Relaxed structures from a DFT study of a free-standing (100) film of 6 cation layers cut from rutile (P42/mnm) TiO2; 2×2 cell, with 3 HF taken up on each face per 54 Å² cell

They can include metastable forms, forms that only their symmetry keeps from distorting, and reference structures, such as a clean host or a free molecule. Many lattices were held, and may come from another functional. Learned potentials proposed many of the starting structures, and made any amorphous part.

A film (6 F, 6 H, 48 O and 24 Ti atoms), relaxed in r2SCAN+rVV10:
84
Lattice="5.9013 0 0 0 9.1678 0 0 0 28.7" pbc="T T F"
H 0.959 6.399 6.998
O 0.07 6.016 7.102
H 5.335 6.756 7.133
F 2.789 1.336 7.2
F 2.87 6.026 7.263
H 1.736 2.808 7.402
O 1.506 3.708 7.704
O 4.427 3.79 7.744
F 1.421 8.383 7.704
O 4.559 8.468 7.686
Ti 3.107 0.043 8.441
Ti 3.042 4.702 8.494
Ti 5.839 4.512 8.604
Ti 5.884 9.139 8.856
O 1.446 1.033 9.42
O 4.427 0.995 9.459
O 1.464 5.544 9.494
O 4.468 5.58 9.478
O 2.963 3.27 10.032
O 5.891 3.26 10.023
O 2.945 7.82 9.964
O 0.011 7.837 10.055
Ti 1.518 2.323 10.804
Ti 1.547 6.816 10.812
Ti 4.395 2.388 10.978
Ti 4.4 6.877 10.987
O 2.944 1.432 11.768
O 5.899 1.426 11.772
O 2.961 6.008 11.793
O 5.894 6.01 11.801
O 1.474 3.727 12.327
O 4.426 3.718 12.333
O 1.477 8.314 12.317
O 4.425 8.31 12.299
Ti 0.026 0.066 13.123
Ti 2.914 0.021 13.228
Ti 0.041 4.62 13.183
Ti 2.92 4.555 13.299
O 1.477 0.955 14.089
O 4.422 0.96 14.09
O 1.478 5.533 14.094
O 4.42 5.535 14.095
O 2.951 3.244 14.628
O 5.899 3.243 14.628
O 2.956 7.834 14.608
O 5.894 7.829 14.609
Ti 4.441 6.887 15.407
Ti 4.453 2.27 15.471
Ti 1.431 6.951 15.547
Ti 1.436 2.32 15.581
O 2.951 1.425 16.41
O 5.894 1.426 16.395
O 0.001 6.03 16.384
O 2.945 6.019 16.376
O 1.477 3.708 16.93
O 4.428 3.722 16.934
O 1.479 8.31 16.916
O 4.414 8.303 16.925
Ti 2.967 4.667 17.705
Ti 2.996 0.011 17.76
Ti 5.84 4.626 17.884
Ti 5.843 9.096 17.908
O 1.461 0.963 18.659
O 1.481 5.548 18.683
O 4.411 5.56 18.673
O 4.424 0.941 18.75
O 2.95 3.292 19.249
O 0.01 7.829 19.217
O 2.905 7.864 19.232
O 0.023 3.328 19.286
Ti 1.486 2.279 19.85
Ti 1.531 6.787 20.1
Ti 4.328 6.972 20.214
Ti 4.265 2.35 20.278
F 0.05 1.514 21.006
O 2.813 1.607 21.027
O 5.869 5.99 21.008
O 2.944 6.068 20.964
H 5.639 5.089 21.307
F 4.503 8.306 21.437
F 4.585 3.639 21.52
O 1.402 8.303 21.598
H 2.038 9.042 21.568
H 0.513 8.685 21.702

A film (6 F, 6 H, 48 O and 24 Ti atoms), relaxed in r2SCAN+rVV10:
84
Lattice="5.9013 0 0 0 9.1678 0 0 0 28.8" pbc="T T F"
H 2.092 1.821 7.019
O 2.967 1.448 7.214
H 3.595 2.196 7.298
F 5.817 5.965 7.268
F 0.08 1.452 7.382
H 4.734 7.405 7.441
F 1.509 3.87 7.729
O 4.269 3.856 7.789
O 4.49 8.291 7.77
O 1.514 8.378 7.825
Ti 5.725 4.636 8.504
Ti 0.115 0.094 8.59
Ti 2.934 9.082 8.687
Ti 2.945 4.569 8.943
O 4.421 0.98 9.545
O 1.471 5.61 9.495
O 4.407 5.575 9.538
O 1.533 0.95 9.612
O 0.026 3.232 10.033
O 2.933 3.25 10.132
O 2.976 7.83 10.097
O 5.899 7.844 10.117
Ti 1.446 6.871 10.928
Ti 4.404 2.178 10.954
Ti 1.37 2.322 10.956
Ti 4.453 6.991 11.058
O 2.962 1.427 11.881
O 5.888 1.427 11.874
O 0.011 6.003 11.855
O 2.95 5.999 11.852
O 1.472 3.706 12.387
O 4.436 3.726 12.379
O 1.477 8.321 12.403
O 4.432 8.309 12.408
Ti 2.951 4.583 13.249
Ti 0.036 0.025 13.339
Ti 2.92 0.047 13.293
Ti 5.893 4.569 13.264
O 1.475 0.95 14.178
O 4.435 0.953 14.182
O 1.478 5.536 14.159
O 4.43 5.535 14.158
O 2.955 3.248 14.69
O 0.003 3.252 14.692
O 2.962 7.826 14.686
O 5.897 7.825 14.687
Ti 4.413 6.878 15.497
Ti 4.431 2.293 15.566
Ti 1.444 6.853 15.57
Ti 1.457 2.376 15.656
O 0 1.446 16.468
O 2.955 1.44 16.483
O 0.002 6.023 16.459
O 2.953 6.011 16.452
O 1.482 3.726 17.008
O 4.436 3.73 17.015
O 1.481 8.304 16.976
O 4.414 8.303 16.985
Ti 2.993 4.666 17.827
Ti 2.93 9.128 17.784
Ti 5.864 4.633 17.964
Ti 5.806 9.139 17.974
O 1.47 0.964 18.725
O 4.444 0.958 18.826
O 1.492 5.56 18.758
O 4.414 5.567 18.751
O 2.953 3.293 19.319
O 0.012 7.844 19.288
O 2.913 7.88 19.301
O 0.041 3.334 19.357
Ti 1.493 2.268 19.924
Ti 1.533 6.808 20.177
Ti 4.278 2.333 20.335
Ti 4.341 7.008 20.289
O 2.951 6.094 21.034
F 0.063 1.513 21.081
O 2.823 1.602 21.094
O 5.871 6.004 21.077
H 5.635 5.101 21.368
F 4.507 8.327 21.524
F 4.598 3.636 21.571
O 1.41 8.316 21.679
H 2.053 9.05 21.651
H 0.525 8.706 21.781

A film (6 F, 6 H, 48 O and 24 Ti atoms), relaxed in r2SCAN+rVV10:
84
Lattice="5.9013 0 0 0 9.1678 0 0 0 28.6" pbc="T T F"
H 0.849 6.416 7.015
O 5.878 6.04 7.218
F 3.031 1.375 7.299
H 5.248 6.786 7.307
F 2.87 6.066 7.377
H 4.117 2.844 7.466
F 1.443 8.444 7.747
O 4.36 3.728 7.799
O 1.443 3.819 7.839
O 4.58 8.428 7.807
Ti 3.128 0.042 8.529
Ti 2.838 4.729 8.6
Ti 0.028 4.525 8.703
Ti 0.005 9.128 8.956
O 1.476 1.023 9.506
O 4.451 0.986 9.554
O 1.42 5.546 9.629
O 4.429 5.577 9.563
O 5.879 3.248 10.113
O 2.952 3.263 10.13
O 2.926 7.822 10.063
O 0.018 7.829 10.155
Ti 1.502 2.284 10.913
Ti 4.386 2.421 11.038
Ti 4.442 6.762 11.001
Ti 1.591 6.93 11.023
O 0.005 1.415 11.861
O 2.94 1.419 11.86
O 2.967 6 11.898
O 5.893 5.996 11.91
O 1.474 3.711 12.42
O 4.426 3.702 12.426
O 1.476 8.293 12.411
O 4.422 8.313 12.398
Ti 5.872 0.055 13.213
Ti 2.956 0.066 13.316
Ti 0.047 4.599 13.292
Ti 2.919 4.532 13.39
O 1.481 0.944 14.188
O 4.422 0.941 14.187
O 1.479 5.51 14.193
O 4.42 5.512 14.193
O 2.957 3.231 14.723
O 5.895 3.234 14.728
O 2.951 7.803 14.697
O 5.897 7.797 14.697
Ti 4.434 6.858 15.496
Ti 1.467 6.978 15.6
Ti 1.454 2.267 15.651
Ti 4.462 2.33 15.651
O 0.001 1.412 16.489
O 2.948 1.405 16.495
O 2.951 5.999 16.487
O 5.898 5.999 16.485
O 1.482 3.689 17.042
O 1.477 8.295 16.978
O 4.426 8.284 16.982
O 4.42 3.683 17.051
Ti 2.933 4.674 17.852
Ti 5.892 4.708 17.906
Ti 3.041 9.163 17.874
Ti 5.87 9.044 17.955
O 1.479 0.916 18.764
O 4.424 0.925 18.794
O 1.466 5.513 18.794
O 4.426 5.508 18.798
O 2.919 7.81 19.262
O 5.896 7.794 19.265
O 0.044 3.249 19.399
O 2.933 3.254 19.417
Ti 1.483 2.175 19.99
Ti 4.433 2.471 20.269
Ti 1.519 6.897 20.306
Ti 4.324 6.937 20.294
O 0.047 1.477 21.138
O 5.866 6.006 21.127
O 2.935 6.07 21.067
O 2.933 1.503 21.161
H 0.048 0.55 21.442
H 5.651 5.105 21.431
H 2.962 0.592 21.503
F 1.426 8.311 21.468
F 4.428 8.339 21.46
F 4.546 3.704 21.585
